Relaxed structures: PtSe2 on HfNBr

In the stack, the two sheets are strained by up to about 3% to share a cell.

The stack (Br14Hf14N14Pt7Se14), relaxed in r2SCAN+rVV10:
63
Lattice="9.6471 0 0 4.8236 8.3547 0 0 0 26.7168" pbc="T T F"
Br 2.067 0.398 7.023
Br 8.269 1.591 7.023
Br 4.824 2.785 7.024
Br 11.026 3.979 7.022
Br 7.58 5.171 7.022
Br 4.134 6.366 7.023
Br 10.336 7.559 7.022
Hf 0 0 8.986
Hf 6.202 1.193 8.986
Hf 2.756 2.387 8.986
Hf 8.959 3.581 8.986
Hf 5.513 4.775 8.986
Hf 11.714 5.968 8.986
Hf 8.269 7.161 8.986
N 4.134 0.795 9.404
N 10.335 1.989 9.405
N 6.891 3.183 9.404
N 3.445 4.377 9.404
N 9.647 5.57 9.405
N 6.202 6.764 9.405
N 12.403 7.956 9.405
N 0 0 11.124
N 6.202 1.193 11.122
N 2.755 2.387 11.122
N 8.958 3.582 11.122
N 5.513 4.775 11.123
N 11.714 5.966 11.122
N 8.27 7.161 11.123
Hf 4.134 0.796 11.539
Hf 10.336 1.99 11.542
Hf 6.891 3.183 11.539
Hf 3.445 4.376 11.54
Hf 9.648 5.57 11.541
Hf 6.202 6.763 11.542
Hf 12.403 7.956 11.541
Br 2.068 0.393 13.507
Br 8.271 1.598 13.501
Br 4.82 2.782 13.489
Br 11.024 3.976 13.51
Br 7.576 5.176 13.507
Br 4.133 6.366 13.509
Br 10.344 7.559 13.501
Se 7.887 0.563 17.04
Se 1.687 1.766 17.037
Se 5.138 2.957 17.049
Se 8.583 4.145 17.038
Se 12.023 5.343 17.035
Se 5.826 6.535 17.034
Se 9.263 7.729 17.041
Pt 0.311 0.169 18.388
Pt 3.755 1.364 18.392
Pt 7.202 2.556 18.392
Pt 10.647 3.751 18.39
Pt 4.444 4.946 18.389
Pt 7.889 6.136 18.39
Pt 11.334 7.331 18.39
Se 5.821 0.965 19.742
Se 9.271 2.158 19.741
Se 3.067 3.355 19.742
Se 6.511 4.545 19.741
Se 9.956 5.739 19.743
Se 13.402 6.934 19.739
Se 7.201 8.126 19.74
